Relaxed structures from a DFT study of interstitial B at the Σ5 (210)[001] symmetric tilt grain boundary in L12 Al3Sc

They can include metastable forms and reference structures, such as a clean host or a free molecule. Learned potentials proposed many of the starting structures, and made any amorphous part.

A periodic cell (Al126BSc42), relaxed in r2SCAN with the first 24 atoms held:
169
Lattice="12.2598 0 0 0 9.1379 0 0 0 26.415" pbc="T T T"
Al 2.043 1.541 0.216
Al 6.13 1.541 0.216
Al 10.217 1.541 0.216
Sc 0 8.482 0.871
Sc 4.087 8.482 0.871
Sc 8.173 8.482 0.871
Al 2.043 4.019 1.262
Al 6.13 4.019 1.262
Al 10.217 4.019 1.262
Al 0 2.273 1.929
Al 4.087 2.273 1.929
Al 8.173 2.273 1.929
Al 0 6.841 24.487
Al 4.087 6.841 24.487
Al 8.173 6.841 24.487
Al 2.043 8.588 25.153
Al 6.13 8.588 25.153
Al 10.217 8.588 25.153
Sc 0 3.913 25.544
Sc 4.087 3.913 25.544
Sc 8.173 3.913 25.544
Al 2.043 6.11 26.199
Al 6.13 6.11 26.199
Al 10.217 6.11 26.199
Al 2.046 6.916 2.251
Al 6.131 6.916 2.252
Al 10.217 6.916 2.25
Al 2.045 0.453 2.853
Al 6.13 0.452 2.856
Al 10.216 0.453 2.854
Sc 0 5.02 2.965
Sc 4.089 5.018 2.97
Sc 8.171 5.019 2.97
Al -0.001 7.781 3.818
Al 4.087 7.782 3.823
Al 8.172 7.782 3.822
Al 2.042 3.186 3.872
Al 6.128 3.188 3.878
Al 10.214 3.186 3.872
Sc 4.088 1.37 4.736
Sc 8.169 1.369 4.736
Sc 12.259 1.369 4.729
Al 2.047 5.909 4.801
Al 6.129 5.909 4.807
Al 10.212 5.909 4.8
Al 2.044 8.665 5.634
Al 6.127 8.666 5.644
Al 10.213 8.665 5.634
Al 4.089 4.092 5.698
Al 8.167 4.091 5.698
Al 12.258 4.089 5.681
Al 2.045 2.256 6.582
Al 6.128 2.261 6.597
Al 10.212 2.257 6.582
Sc 4.091 6.83 6.598
Sc 8.166 6.829 6.597
Sc 12.258 6.826 6.583
Al -0.001 0.422 7.465
Al 4.089 0.432 7.489
Al 8.169 0.432 7.489
Al 2.047 4.997 7.533
Al 10.211 4.996 7.534
Al 6.129 4.995 7.556
Sc 4.082 3.155 8.449
Sc 8.174 3.156 8.448
Sc 12.259 3.155 8.4
Al 2.046 7.75 8.376
Al 6.128 7.75 8.404
Al 10.209 7.75 8.376
Al 2.038 1.33 9.282
Al 6.128 1.35 9.322
Al 10.219 1.33 9.281
Al 12.257 5.874 9.343
Al 4.089 5.882 9.385
Al 8.166 5.881 9.384
Sc 12.258 8.626 10.187
Sc 4.088 8.655 10.226
Sc 8.166 8.655 10.225
Al 2.028 4.062 10.316
Al 6.128 4.087 10.338
Al 10.225 4.065 10.314
Al 2.035 6.755 10.944
Al 10.217 6.755 10.944
Al 6.126 6.745 10.982
Al 12.256 2.215 11.132
Al 4.074 2.272 11.26
Al 8.179 2.27 11.256
Al 2.033 0.515 11.905
Al 10.223 0.512 11.903
Al 6.128 0.554 11.941
Sc 12.258 5.139 12.274
Sc 4.028 5.166 12.356
Sc 8.228 5.164 12.356
Al 1.953 2.986 12.895
Al 10.29 2.982 12.888
Al 6.125 3.03 12.98
Al 2.011 7.564 13.427
Al 6.132 7.626 13.432
Al 10.255 7.56 13.428
Sc 0 0.771 14.044
Sc 4.04 0.732 14.065
Sc 8.221 0.727 14.066
B 12.239 3.377 14.114
Al 1.906 5.036 14.494
Al 10.357 5.03 14.493
Al 6.131 5.147 14.457
Al 4.062 6.889 15.112
Al 8.199 6.888 15.111
Al 0.001 6.96 15.19
Al 1.94 2.353 15.437
Al 10.326 2.355 15.432
Al 6.132 2.254 15.458
Al 6.134 8.714 16.042
Al 2.019 8.762 16.069
Al 10.248 8.763 16.068
Sc 4.057 4.157 16.175
Sc 8.205 4.157 16.176
Sc 0.002 4.204 16.385
Al 4.067 1.4 17.019
Al 8.195 1.4 17.018
Al 0.002 1.379 17.118
Al 2.055 6.01 17.106
Al 6.132 5.983 17.072
Al 10.209 6.01 17.105
Sc 4.084 7.804 17.937
Sc 8.179 7.804 17.936
Al 6.132 3.253 18.01
Sc 0.001 7.795 18.002
Al 2.059 3.249 18.064
Al 10.204 3.248 18.063
Al 6.132 0.496 18.83
Al 2.044 0.495 18.88
Al 10.218 0.494 18.881
Al 4.097 5.07 18.917
Al 8.164 5.07 18.918
Al 0 5.09 18.993
Sc 4.094 2.319 19.814
Sc 8.168 2.319 19.814
Al 2.054 6.893 19.829
Al 6.131 6.891 19.801
Al 10.206 6.895 19.829
Sc 0.001 2.331 19.852
Al 0.001 8.714 20.736
Al 4.096 8.712 20.71
Al 8.167 8.713 20.71
Al 2.053 4.149 20.792
Al 10.207 4.148 20.791
Al 6.131 4.151 20.758
Al 2.05 1.384 21.618
Al 6.131 1.382 21.603
Al 10.211 1.384 21.619
Sc 0 5.986 21.695
Sc 4.094 5.981 21.674
Sc 8.167 5.981 21.674
Al 2.048 7.792 22.542
Al 6.129 7.793 22.532
Al 10.21 7.793 22.54
Al 0.001 3.249 22.605
Al 4.09 3.244 22.59
Al 8.17 3.244 22.59
Sc 0.001 0.477 23.458
Sc 4.091 0.473 23.453
Sc 8.169 0.473 23.452
Al 2.046 5.043 23.561
Al 6.128 5.044 23.554
Al 10.209 5.043 23.561
Al 2.048 2.37 24.168
Al 6.13 2.37 24.164
Al 10.211 2.37 24.167

A periodic cell (Al126BSc42), relaxed in r2SCAN with the first 24 atoms held:
169
Lattice="12.2598 0 0 0 9.1379 0 0 0 26.415" pbc="T T T"
Al 2.043 1.541 0.216
Al 6.13 1.541 0.216
Al 10.217 1.541 0.216
Sc 0 8.482 0.871
Sc 4.087 8.482 0.871
Sc 8.173 8.482 0.871
Al 2.043 4.019 1.262
Al 6.13 4.019 1.262
Al 10.217 4.019 1.262
Al 0 2.273 1.929
Al 4.087 2.273 1.929
Al 8.173 2.273 1.929
Al 0 6.841 24.487
Al 4.087 6.841 24.487
Al 8.173 6.841 24.487
Al 2.043 8.588 25.153
Al 6.13 8.588 25.153
Al 10.217 8.588 25.153
Sc 0 3.913 25.544
Sc 4.087 3.913 25.544
Sc 8.173 3.913 25.544
Al 2.043 6.11 26.199
Al 6.13 6.11 26.199
Al 10.217 6.11 26.199
Al 2.049 6.925 2.255
Al 6.137 6.923 2.255
Al 10.225 6.925 2.255
Al 2.049 0.464 2.861
Al 6.137 0.462 2.859
Al 10.223 0.464 2.86
Sc 0.006 5.029 2.974
Sc 4.093 5.027 2.973
Sc 8.181 5.027 2.974
Al 0.008 7.797 3.828
Al 4.094 7.796 3.827
Al 8.183 7.796 3.827
Al 2.048 3.202 3.884
Al 6.139 3.201 3.882
Al 10.226 3.201 3.884
Sc 0.009 1.388 4.75
Sc 4.097 1.389 4.741
Sc 8.188 1.388 4.744
Al 2.055 5.928 4.811
Al 6.143 5.927 4.811
Al 10.229 5.928 4.813
Al 2.057 8.69 5.648
Al 6.145 8.689 5.646
Al 0.013 4.113 5.712
Al 4.101 4.115 5.701
Al 8.188 4.114 5.708
Al 10.23 8.691 5.652
Al 2.056 2.287 6.605
Al 6.152 2.284 6.599
Al 10.237 2.289 6.611
Sc 0.014 6.862 6.6
Sc 4.104 6.855 6.604
Sc 8.194 6.856 6.602
Al 0.02 0.465 7.514
Al 4.104 0.463 7.489
Al 8.2 0.463 7.501
Al 2.057 5.027 7.554
Al 6.155 5.024 7.552
Al 10.242 5.027 7.567
Sc 4.111 3.188 8.44
Al 2.056 7.791 8.392
Al 6.158 7.788 8.391
Al 10.24 7.79 8.403
Sc 0.022 3.185 8.487
Sc 8.203 3.19 8.466
Al 2.077 1.377 9.323
Al 6.162 1.379 9.315
Al 10.239 1.376 9.329
Al 0.021 5.924 9.379
Al 4.112 5.914 9.377
Al 8.198 5.918 9.381
Sc 4.119 8.681 10.208
Sc 8.199 8.694 10.243
Al 2.087 4.117 10.333
Al 6.154 4.124 10.329
Sc 0.023 8.705 10.268
Al 10.249 4.102 10.374
Al 2.067 6.798 10.945
Al 6.157 6.796 10.955
Al 10.23 6.786 10.952
Al 4.149 2.288 11.21
Al 8.195 2.313 11.279
Al 0.073 2.325 11.389
Al 2.109 0.543 11.933
Al 6.145 0.56 11.937
Al 10.223 0.596 11.947
Sc 8.204 5.21 12.338
Sc 4.108 5.272 12.345
Sc 0.021 5.244 12.379
Al 2.255 3.032 12.882
Al 6.144 3.04 12.982
Al 10.295 3.054 13.051
Al 2.02 7.57 13.421
Al 6.14 7.614 13.424
Al 10.189 7.632 13.413
B 0.238 3.22 13.815
Sc 4.082 0.647 14.083
Sc 8.177 0.711 14.077
Sc 12.236 0.717 14.087
Al 1.954 5.028 14.464
Al 6.131 5.139 14.47
Al 10.203 5.192 14.487
Al 4.071 6.868 15.117
Al 8.156 6.896 15.139
Al 12.236 6.919 15.146
Al 1.946 2.301 15.368
Al 6.11 2.232 15.458
Al 10.201 2.217 15.51
Al 2.01 8.727 16.056
Al 6.117 8.693 16.062
Al 10.202 8.689 16.078
Sc 4.048 4.124 16.152
Sc 8.18 4.126 16.174
Sc 12.2 4.13 16.2
Al 4.05 1.372 17.012
Al 8.142 1.358 17.045
Al 12.243 1.351 17.081
Al 2.014 5.952 17.077
Al 6.113 5.953 17.079
Al 10.189 5.969 17.109
Sc 4.058 7.773 17.928
Al 2.014 3.222 18.003
Al 6.11 3.227 18.009
Al 10.189 3.226 18.047
Sc 8.15 7.771 17.961
Sc 12.245 7.765 17.97
Al 6.103 0.468 18.845
Al 2.022 0.467 18.864
Al 10.199 0.469 18.864
Al 4.064 5.04 18.902
Al 8.15 5.04 18.915
Al 12.244 5.042 18.918
Sc 4.065 2.298 19.799
Sc 8.15 2.296 19.817
Sc 12.246 2.301 19.828
Al 2.03 6.863 19.808
Al 6.106 6.865 19.804
Al 10.198 6.868 19.819
Al 4.076 8.691 20.701
Al 8.153 8.692 20.712
Al 12.247 8.689 20.716
Al 2.032 4.127 20.762
Al 6.111 4.126 20.758
Al 10.199 4.127 20.774
Al 2.035 1.368 21.605
Al 6.112 1.365 21.6
Al 10.202 1.365 21.608
Sc 4.075 5.961 21.666
Sc 8.158 5.963 21.666
Sc 12.25 5.963 21.673
Al 2.034 7.774 22.533
Al 6.117 7.776 22.53
Al 10.204 7.775 22.536
Al 4.078 3.23 22.582
Al 8.162 3.232 22.588
Al 12.253 3.233 22.59
Sc 4.08 0.46 23.441
Sc 8.163 0.462 23.444
Sc 12.255 0.463 23.445
Al 2.038 5.033 23.553
Al 6.12 5.033 23.552
Al 10.207 5.034 23.555
Al 2.041 2.359 24.163
Al 6.122 2.36 24.16
Al 10.209 2.361 24.162

A periodic cell (Al126BSc42), relaxed in r2SCAN with the first 24 atoms held:
169
Lattice="12.2598 0 0 0 9.1379 0 0 0 26.415" pbc="T T T"
Al 2.043 1.541 0.216
Al 6.13 1.541 0.216
Al 10.217 1.541 0.216
Sc 0 8.482 0.871
Sc 4.087 8.482 0.871
Sc 8.173 8.482 0.871
Al 2.043 4.019 1.262
Al 6.13 4.019 1.262
Al 10.217 4.019 1.262
Al 0 2.273 1.929
Al 4.087 2.273 1.929
Al 8.173 2.273 1.929
Al 0 6.841 24.487
Al 4.087 6.841 24.487
Al 8.173 6.841 24.487
Al 2.043 8.588 25.153
Al 6.13 8.588 25.153
Al 10.217 8.588 25.153
Sc 0 3.913 25.544
Sc 4.087 3.913 25.544
Sc 8.173 3.913 25.544
Al 2.043 6.11 26.199
Al 6.13 6.11 26.199
Al 10.217 6.11 26.199
Al 2.045 6.927 2.251
Al 6.131 6.927 2.251
Al 10.218 6.926 2.251
Al 2.044 0.464 2.856
Al 6.13 0.464 2.856
Al 10.217 0.464 2.856
Sc 0 5.031 2.965
Sc 4.087 5.03 2.966
Sc 8.173 5.031 2.965
Al 0 7.797 3.822
Al 4.087 7.797 3.822
Al 8.173 7.797 3.821
Al 2.042 3.203 3.876
Al 6.128 3.203 3.877
Al 10.214 3.203 3.877
Sc -0.001 1.389 4.738
Sc 4.085 1.389 4.738
Sc 8.171 1.389 4.738
Al 2.043 5.929 4.804
Al 6.13 5.929 4.803
Al 10.216 5.929 4.803
Al 2.042 8.69 5.639
Al 6.129 8.691 5.64
Al 10.216 8.69 5.638
Al 4.085 4.115 5.697
Al 8.172 4.115 5.695
Al 12.258 4.115 5.696
Al 2.042 2.289 6.591
Al 6.129 2.289 6.591
Al 10.215 2.289 6.591
Sc 4.086 6.858 6.595
Sc 8.173 6.858 6.592
Sc 12.258 6.858 6.591
Al 0 0.463 7.489
Al 4.087 0.463 7.489
Al 8.172 0.463 7.488
Al 2.042 5.027 7.546
Al 6.13 5.027 7.545
Al 10.216 5.026 7.543
Sc 4.086 3.19 8.446
Sc 8.177 3.188 8.443
Sc 12.255 3.188 8.443
Al 2.041 7.787 8.382
Al 6.13 7.787 8.381
Al 10.215 7.789 8.382
Al 2.041 1.374 9.3
Al 6.132 1.374 9.3
Al 10.216 1.377 9.309
Al 4.086 5.918 9.365
Al 8.175 5.918 9.362
Al 12.255 5.917 9.362
Sc 4.085 8.69 10.226
Sc 8.175 8.688 10.221
Sc 12.255 8.687 10.223
Al 2.038 4.115 10.325
Al 6.131 4.116 10.326
Al 10.214 4.114 10.334
Al 2.035 6.782 10.921
Al 6.133 6.784 10.922
Al 10.213 6.791 10.94
Al 4.085 2.317 11.255
Al 8.183 2.314 11.261
Al 12.245 2.314 11.261
Al 2.023 0.583 11.91
Al 6.147 0.581 11.911
Al 10.214 0.578 11.926
Sc 4.086 5.235 12.326
Sc 8.176 5.231 12.319
Sc 12.254 5.231 12.319
Al 10.21 3.048 12.997
Al 2.019 3.069 12.961
Al 6.145 3.068 12.96
Al 1.991 7.606 13.357
Al 6.186 7.605 13.358
Al 10.218 7.631 13.409
Sc 4.085 0.882 13.954
Sc 8.178 0.716 14.057
Sc 12.251 0.717 14.056
Al 2.029 5.159 14.475
Al 6.144 5.157 14.477
Al 10.216 5.161 14.454
Al 4.087 6.816 15.076
Al 0.003 6.896 15.124
Al 8.17 6.895 15.124
Al 2.005 2.308 15.446
Al 6.168 2.307 15.445
Al 10.216 2.245 15.471
B 4.086 8.743 15.881
Al 1.995 8.717 16.045
Al 6.179 8.713 16.044
Al 10.218 8.713 16.064
Sc 4.086 4.131 16.189
Sc 8.2 4.152 16.188
Sc 12.233 4.152 16.187
Al 0.01 1.385 17.043
Al 4.084 1.389 17.023
Al 8.162 1.385 17.044
Al 2.019 5.923 17.115
Al 6.156 5.922 17.115
Al 10.218 5.972 17.089
Al 2.027 3.214 18.022
Al 6.146 3.214 18.023
Al 10.216 3.232 18.03
Sc 4.087 7.738 17.977
Sc 8.175 7.774 17.955
Sc 12.258 7.773 17.956
Al 2.026 0.47 18.885
Al 6.147 0.47 18.885
Al 10.216 0.478 18.855
Al 4.086 5.002 18.923
Al 8.18 5.045 18.923
Al 12.25 5.044 18.924
Sc 4.086 2.279 19.818
Sc 8.179 2.302 19.825
Sc 12.252 2.302 19.824
Al 2.025 6.857 19.829
Al 6.148 6.858 19.827
Al 10.216 6.868 19.817
Al 4.087 8.69 20.73
Al 8.176 8.691 20.715
Al 12.257 8.691 20.715
Al 2.041 4.122 20.77
Al 6.131 4.122 20.77
Al 10.215 4.129 20.78
Al 2.041 1.365 21.61
Al 6.132 1.364 21.611
Al 10.216 1.364 21.613
Sc 4.086 5.962 21.661
Sc 8.177 5.961 21.681
Sc 12.255 5.961 21.68
Al 2.042 7.773 22.538
Al 6.128 7.774 22.537
Al 10.214 7.777 22.537
Al 0.001 3.23 22.594
Al 4.086 3.23 22.59
Al 8.171 3.231 22.594
Sc 0.001 0.462 23.448
Sc 8.172 0.462 23.448
Sc 4.086 0.465 23.452
Al 2.042 5.033 23.556
Al 6.125 5.033 23.555
Al 10.213 5.033 23.559
Al 2.043 2.361 24.165
Al 6.129 2.36 24.165
Al 10.216 2.36 24.164

A periodic cell (Al126BSc42), relaxed in r2SCAN with the first 24 atoms held:
169
Lattice="12.2598 0 0 0 9.1379 0 0 0 26.415" pbc="T T T"
Al 2.043 1.541 0.216
Al 6.13 1.541 0.216
Al 10.217 1.541 0.216
Sc 0 8.482 0.871
Sc 4.087 8.482 0.871
Sc 8.173 8.482 0.871
Al 2.043 4.019 1.262
Al 6.13 4.019 1.262
Al 10.217 4.019 1.262
Al 0 2.273 1.929
Al 4.087 2.273 1.929
Al 8.173 2.273 1.929
Al 0 6.841 24.487
Al 4.087 6.841 24.487
Al 8.173 6.841 24.487
Al 2.043 8.588 25.153
Al 6.13 8.588 25.153
Al 10.217 8.588 25.153
Sc 0 3.913 25.544
Sc 4.087 3.913 25.544
Sc 8.173 3.913 25.544
Al 2.043 6.11 26.199
Al 6.13 6.11 26.199
Al 10.217 6.11 26.199
Al 6.13 6.927 2.249
Al 10.219 6.927 2.249
Al 2.045 6.926 2.251
Al 2.044 0.467 2.856
Al 6.129 0.466 2.854
Al 10.218 0.465 2.854
Sc 0 5.03 2.962
Sc 4.087 5.029 2.963
Sc 8.173 5.03 2.967
Al 0.002 7.798 3.821
Al 4.084 7.798 3.821
Al 8.173 7.799 3.814
Al 2.041 3.206 3.879
Al 6.125 3.203 3.877
Al 10.217 3.203 3.877
Sc 0.004 1.392 4.737
Sc 4.08 1.393 4.737
Sc 8.171 1.389 4.731
Al 2.043 5.925 4.804
Al 6.126 5.927 4.8
Al 10.219 5.928 4.8
Al 2.042 8.694 5.642
Al 6.124 8.693 5.63
Al 10.22 8.693 5.631
Al 0.001 4.114 5.699
Al 4.082 4.114 5.7
Al 8.171 4.114 5.692
Al 2.042 2.295 6.61
Al 6.122 2.29 6.59
Al 10.221 2.29 6.59
Sc 0.003 6.857 6.589
Sc 4.082 6.856 6.589
Sc 8.172 6.866 6.57
Al 0.005 0.467 7.487
Al 4.08 0.466 7.488
Al 8.172 0.468 7.464
Al 6.131 5.022 7.535
Al 10.213 5.023 7.534
Al 2.043 5.038 7.563
Sc 8.171 3.181 8.438
Al 2.042 7.787 8.367
Al 6.129 7.789 8.358
Al 10.214 7.79 8.358
Sc 0.004 3.192 8.47
Sc 4.08 3.191 8.471
Al 2.043 1.364 9.338
Al 6.125 1.377 9.305
Al 10.22 1.377 9.305
Al 8.171 5.92 9.33
Al 4.116 5.923 9.355
Al 12.226 5.923 9.353
Sc 4.085 8.671 10.214
Sc 8.171 8.699 10.166
Sc 12.257 8.672 10.214
Al 6.163 4.11 10.306
Al 10.177 4.11 10.305
Al 2.041 4.111 10.422
Al 2.039 6.771 10.932
Al 6.18 6.834 10.919
Al 10.158 6.834 10.918
Al 4.109 2.261 11.281
Al 8.17 2.275 11.252
Al 12.23 2.261 11.28
Al 6.145 0.512 11.924
Al 10.198 0.512 11.924
Al 2.041 0.519 11.959
Sc 4.329 5.23 12.329
Sc 8.172 5.216 12.324
Sc 12.013 5.224 12.319
B 2.041 5.211 12.395
Al 2.036 3.047 12.945
Al 6.173 2.985 12.997
Al 10.163 2.985 12.997
Al 2.045 7.522 13.436
Al 6.159 7.566 13.439
Al 10.191 7.566 13.438
Sc 4.104 0.632 14.077
Sc 12.241 0.635 14.078
Sc 8.173 0.656 14.079
Al 2.044 5.11 14.521
Al 6.171 5.08 14.525
Al 10.179 5.081 14.524
Al 4.101 6.848 15.157
Al 8.174 6.856 15.177
Al 12.245 6.85 15.157
Al 2.044 2.253 15.42
Al 6.136 2.215 15.478
Al 10.212 2.215 15.479
Al 2.045 8.683 16.064
Al 6.138 8.672 16.079
Al 10.213 8.673 16.079
Sc 4.098 4.117 16.229
Sc 8.174 4.103 16.246
Sc 12.249 4.117 16.23
Al 0.009 1.352 17.036
Al 4.078 1.352 17.036
Al 8.173 1.337 17.055
Al 6.137 5.948 17.119
Al 10.213 5.947 17.119
Al 2.044 5.953 17.125
Al 2.043 3.217 18.026
Al 6.13 3.209 18.047
Al 10.217 3.21 18.048
Sc 0.003 7.764 17.961
Sc 4.083 7.764 17.96
Sc 8.173 7.757 17.983
Al 2.044 0.463 18.859
Al 6.128 0.457 18.868
Al 10.219 0.457 18.869
Al 0.001 5.036 18.939
Al 4.084 5.037 18.939
Al 8.173 5.032 18.945
Sc 0.003 2.291 19.82
Sc 4.083 2.291 19.82
Sc 8.173 2.288 19.828
Al 2.043 6.86 19.824
Al 6.127 6.861 19.828
Al 10.219 6.86 19.828
Al 0.003 8.687 20.716
Al 4.084 8.687 20.716
Al 8.174 8.686 20.723
Al 2.042 4.126 20.778
Al 6.127 4.12 20.784
Al 10.218 4.12 20.784
Al 2.043 1.365 21.61
Al 6.128 1.36 21.612
Al 10.217 1.361 21.613
Sc -0.001 5.96 21.684
Sc 4.086 5.96 21.683
Sc 8.172 5.959 21.682
Al 2.041 7.774 22.539
Al 6.127 7.774 22.54
Al 10.215 7.774 22.541
Al 0 3.229 22.594
Al 4.086 3.228 22.594
Al 8.173 3.226 22.595
Sc 0.002 0.461 23.446
Sc 4.085 0.461 23.447
Sc 8.173 0.459 23.45
Al 2.041 5.03 23.56
Al 6.126 5.029 23.56
Al 10.214 5.03 23.56
Al 2.043 2.358 24.166
Al 6.129 2.357 24.166
Al 10.217 2.357 24.165

A periodic cell (Al126BSc42), relaxed in r2SCAN with the first 24 atoms held:
169
Lattice="12.2598 0 0 0 9.1379 0 0 0 26.415" pbc="T T T"
Al 2.043 1.541 0.216
Al 6.13 1.541 0.216
Al 10.217 1.541 0.216
Sc 0 8.482 0.871
Sc 4.087 8.482 0.871
Sc 8.173 8.482 0.871
Al 2.043 4.019 1.262
Al 6.13 4.019 1.262
Al 10.217 4.019 1.262
Al 0 2.273 1.929
Al 4.087 2.273 1.929
Al 8.173 2.273 1.929
Al 0 6.841 24.487
Al 4.087 6.841 24.487
Al 8.173 6.841 24.487
Al 2.043 8.588 25.153
Al 6.13 8.588 25.153
Al 10.217 8.588 25.153
Sc 0 3.913 25.544
Sc 4.087 3.913 25.544
Sc 8.173 3.913 25.544
Al 2.043 6.11 26.199
Al 6.13 6.11 26.199
Al 10.217 6.11 26.199
Al 2.044 6.924 2.256
Al 6.127 6.921 2.251
Al 10.223 6.922 2.252
Al 2.044 0.462 2.856
Al 6.129 0.46 2.856
Al 10.217 0.46 2.856
Sc 0.005 5.027 2.978
Sc 4.082 5.026 2.977
Sc 8.173 5.027 2.964
Al 0.003 7.794 3.829
Al 4.082 7.794 3.83
Al 8.173 7.792 3.816
Al 2.042 3.197 3.885
Al 6.128 3.198 3.877
Al 10.215 3.199 3.877
Sc -0.001 1.384 4.737
Sc 4.085 1.384 4.737
Sc 8.172 1.382 4.737
Al 2.043 5.93 4.826
Al 6.129 5.92 4.803
Al 10.216 5.921 4.802
Al 6.132 8.684 5.638
Al 10.212 8.685 5.638
Al 0.003 4.103 5.708
Al 4.081 4.103 5.709
Al 8.171 4.107 5.688
Al 2.043 8.697 5.678
Al 2.042 2.248 6.614
Al 6.135 2.28 6.591
Al 10.21 2.279 6.59
Sc 4.1 6.846 6.602
Sc 8.172 6.845 6.577
Sc 12.245 6.846 6.603
Al 4.137 0.456 7.481
Al 8.172 0.452 7.501
Al 12.209 0.457 7.479
Al 6.135 5.014 7.548
Al 10.21 5.014 7.548
Al 2.043 5.011 7.589
Sc 8.172 3.186 8.434
Al 2.042 7.749 8.363
Al 6.17 7.752 8.382
Al 10.174 7.753 8.381
Sc 4.103 3.173 8.457
Sc 12.242 3.173 8.458
Al 2.042 1.433 9.333
Al 6.173 1.399 9.332
Al 10.17 1.399 9.331
Al 4.11 5.887 9.383
Al 8.173 5.896 9.353
Al 12.233 5.887 9.383
B 2.044 8.703 10.187
Al 2.041 4.12 10.343
Al 6.139 4.098 10.344
Al 10.203 4.1 10.343
Sc 4.261 8.678 10.281
Sc 8.17 8.681 10.269
Sc 12.084 8.682 10.271
Al 6.171 6.716 10.944
Al 10.17 6.721 10.945
Al 2.041 6.807 10.996
Al 4.112 2.342 11.308
Al 12.23 2.34 11.308
Al 8.171 2.353 11.286
Al 2.042 0.553 11.986
Al 6.178 0.658 11.999
Al 10.165 0.652 11.997
Sc 0.002 5.245 12.352
Sc 4.083 5.244 12.35
Sc 8.173 5.239 12.367
Al 2.037 3.045 12.971
Al 6.138 3.087 13.027
Al 10.2 3.084 13.027
Al 6.117 7.634 13.378
Al 10.231 7.633 13.382
Al 2.045 7.597 13.507
Sc 4.086 0.683 14.098
Sc 8.173 0.682 14.128
Sc 12.259 0.682 14.097
Al 2.043 5.124 14.506
Al 6.121 5.176 14.483
Al 10.226 5.174 14.483
Al 8.173 6.899 15.122
Al 0.006 6.886 15.152
Al 4.079 6.886 15.153
Al 2.043 2.248 15.453
Al 6.126 2.231 15.485
Al 10.221 2.231 15.486
Al 2.045 8.701 16.095
Al 6.125 8.697 16.074
Al 10.226 8.696 16.074
Sc 4.093 4.131 16.199
Sc 8.173 4.136 16.171
Sc 12.253 4.131 16.2
Al 0.008 1.363 17.048
Al 4.077 1.363 17.047
Al 8.173 1.369 17.053
Al 2.044 5.958 17.108
Al 6.131 5.956 17.104
Al 10.217 5.955 17.104
Sc 8.173 7.771 17.948
Al 2.043 3.227 18.03
Al 6.133 3.231 18.031
Al 10.213 3.231 18.031
Sc 4.088 7.77 17.966
Sc 12.258 7.77 17.966
Al 2.043 0.467 18.873
Al 6.13 0.47 18.861
Al 10.216 0.47 18.861
Al 0 5.04 18.926
Al 4.084 5.041 18.926
Al 8.172 5.041 18.916
Sc -0.001 2.298 19.821
Sc 4.086 2.297 19.821
Sc 8.172 2.299 19.822
Al 2.042 6.865 19.821
Al 6.131 6.867 19.817
Al 10.214 6.867 19.817
Al -0.001 8.692 20.717
Al 4.087 8.692 20.716
Al 8.173 8.692 20.711
Al 2.042 4.126 20.775
Al 6.13 4.126 20.772
Al 10.215 4.127 20.772
Al 2.042 1.365 21.61
Al 6.13 1.365 21.608
Al 10.216 1.366 21.608
Sc 4.087 5.963 21.676
Sc 8.172 5.963 21.674
Sc 12.257 5.963 21.676
Al 2.041 7.776 22.537
Al 6.129 7.775 22.536
Al 10.213 7.776 22.536
Al -0.001 3.231 22.592
Al 4.086 3.23 22.592
Al 8.173 3.231 22.591
Sc -0.001 0.462 23.447
Sc 4.087 0.462 23.446
Sc 8.173 0.461 23.444
Al 2.04 5.032 23.556
Al 6.128 5.033 23.558
Al 10.212 5.033 23.557
Al 2.042 2.359 24.164
Al 6.129 2.359 24.164
Al 10.215 2.36 24.164
